Relaxed crystal structures

Tm3TaPt12 (P4/mmm), relaxed in r2SCAN:
{"group": "P4/mmm", "cell": {"a": 4.035, "c": 16.134}, "sites": [["Tm", "1a", 0, 0, 0], ["Tm", "2g", 0, 0, 0.25], ["Ta", "1b", 0, 0, 0.5], ["Pt", "1c", 0.5, 0.5, 0], ["Pt", "1d", 0.5, 0.5, 0.5], ["Pt", "2h", 0.5, 0.5, 0.2551], ["Pt", "4i", 0, 0.5, 0.1266], ["Pt", "4i", 0, 0.5, 0.3832]]}

TaPt9Sn2 (P-3m1), relaxed in r2SCAN:
{"group": "P-3m1", "cell": {"a": 5.676, "c": 6.927}, "sites": [["Ta", "1a", 0, 0, 0], ["Pt", "3e", 0.5, 0, 0], ["Sn", "2d", "1/3", "2/3", 0.3358], ["Pt", "6i", 0.8364, 0.1636, 0.3254]]}

TmPt9Sn2 (P-3m1), relaxed in r2SCAN:
{"group": "P-3m1", "cell": {"a": 5.699, "c": 7.005}, "sites": [["Tm", "1a", 0, 0, 0], ["Pt", "3e", 0.5, 0, 0], ["Sn", "2d", "1/3", "2/3", 0.327], ["Pt", "6i", 0.8333, 0.1667, 0.3337]]}

TmPt9Bi2 (P-3m1), relaxed in r2SCAN:
{"group": "P-3m1", "cell": {"a": 5.803, "c": 7.139}, "sites": [["Tm", "1a", 0, 0, 0], ["Pt", "3e", 0.5, 0, 0], ["Bi", "2d", "1/3", "2/3", 0.3348], ["Pt", "6i", 0.8363, 0.1637, 0.326]]}

TaPt9Pb2 (P-3m1), relaxed in revTPSS:
{"group": "P-3m1", "cell": {"a": 5.706, "c": 6.962}, "sites": [["Ta", "1a", 0, 0, 0], ["Pt", "3e", 0.5, 0, 0], ["Pb", "2d", "1/3", "2/3", 0.3419], ["Pt", "6i", 0.8378, 0.1622, 0.321]]}

TaPt9In2 (P-3m1), relaxed in r2SCAN:
{"group": "P-3m1", "cell": {"a": 5.661, "c": 6.901}, "sites": [["Ta", "1a", 0, 0, 0], ["Pt", "3e", 0.5, 0, 0], ["In", "2d", "1/3", "2/3", 0.3379], ["Pt", "6i", 0.8364, 0.1636, 0.3259]]}

TmPt9Sb2 (P-3m1), relaxed in r2SCAN:
{"group": "P-3m1", "cell": {"a": 5.721, "c": 7.045}, "sites": [["Tm", "1a", 0, 0, 0], ["Pt", "3e", 0.5, 0, 0], ["Sb", "2d", "1/3", "2/3", 0.3242], ["Pt", "6i", 0.8338, 0.1662, 0.3328]]}

TaPt9Sn2 (P63/mmc), relaxed in r2SCAN:
{"group": "P6_3/mmc", "cell": {"a": 5.657, "c": 13.937}, "sites": [["Ta", "2b", 0, 0, 0.25], ["Sn", "4f", "1/3", "2/3", 0.089], ["Pt", "6h", 0.5037, 0.0074, 0.25], ["Pt", "12k", 0.8362, 0.6724, 0.0852]]}

TmTa2Pt15Sn2 (R-3m), relaxed in r2SCAN:
{"group": "R-3m", "cell": {"a": 5.667, "c": 34.719}, "sites": [["Tm", "3a", 0, 0, 0], ["Ta", "6c", 0, 0, 0.3993], ["Sn", "6c", 0, 0, 0.199], ["Pt", "9e", 0.5, 0, 0], ["Pt", "18h", 0.4967, 0.5033, 0.2017], ["Pt", "18h", 0.4995, 0.5005, 0.4]]}

TaPt9Ga2 (P-3m1), relaxed in r2SCAN:
{"group": "P-3m1", "cell": {"a": 5.566, "c": 6.787}, "sites": [["Ta", "1a", 0, 0, 0], ["Pt", "3e", 0.5, 0, 0], ["Ga", "2d", "1/3", "2/3", 0.3301], ["Pt", "6i", 0.8345, 0.1655, 0.3313]]}

TaPt12Sn3 (R-3m), relaxed in r2SCAN:
{"group": "R-3m", "cell": {"a": 5.675, "c": 27.813}, "sites": [["Ta", "3a", 0, 0, 0], ["Sn", "3b", 0, 0, 0.5], ["Sn", "6c", 0, 0, 0.2493], ["Pt", "9e", 0.5, 0, 0], ["Pt", "9d", 0.5, 0, 0.5], ["Pt", "18h", 0.5033, 0.4967, 0.2525]]}

TmTa2Pt15Sn2 (P4/mmm), relaxed in r2SCAN:
{"group": "P4/mmm", "cell": {"a": 4.007, "c": 20.114}, "sites": [["Tm", "1a", 0, 0, 0], ["Ta", "2g", 0, 0, 0.1996], ["Sn", "2g", 0, 0, 0.4014], ["Pt", "1c", 0.5, 0.5, 0], ["Pt", "2h", 0.5, 0.5, 0.2001], ["Pt", "2h", 0.5, 0.5, 0.3969], ["Pt", "4i", 0, 0.5, 0.1049], ["Pt", "4i", 0, 0.5, 0.2941], ["Pt", "2e", 0, 0.5, 0.5]]}

TmTa2Pt15Sn2 (I4/mmm), relaxed in r2SCAN:
{"group": "I4/mmm", "cell": {"a": 3.998, "c": 40.358}, "sites": [["Tm", "2a", 0, 0, 0], ["Sn", "4e", 0, 0, 0.0996], ["Ta", "4e", 0, 0, 0.202], ["Pt", "2b", 0, 0, 0.5], ["Pt", "4e", 0, 0, 0.3968], ["Pt", "4e", 0, 0, 0.3], ["Pt", "8g", 0, 0.5, 0.0513], ["Pt", "8g", 0, 0.5, 0.1538], ["Pt", "4d", 0, 0.5, 0.25]]}
